Relaxed crystal structures

BaSn2S3 (P21/m), relaxed in r2SCAN+rVV10:
{"group": "P2_1/m", "cell": {"a": 6.162, "b": 13.522, "c": 11.844, "beta": 100.9}, "sites": [["Ba", "2e", 0.1207, 0.25, 0.476], ["Ba", "4f", 0.2067, 0.0782, 0.871], ["Sn", "2e", 0.6169, 0.25, 0.7933], ["Sn", "2e", 0.8427, 0.25, 0.1009], ["Sn", "4f", 0.2212, 0.5511, 0.4488], ["Sn", "4f", 0.4547, 0.1142, 0.2266], ["S", "2e", 0.2484, 0.25, 0.0701], ["S", "2e", 0.5725, 0.25, 0.3785], ["S", "2e", 0.9597, 0.25, 0.7174], ["S", "4f", 0.0876, 0.0792, 0.2897], ["S", "4f", 0.2576, 0.6069, 0.0505], ["S", "4f", 0.408, 0.0714, 0.6138]]}
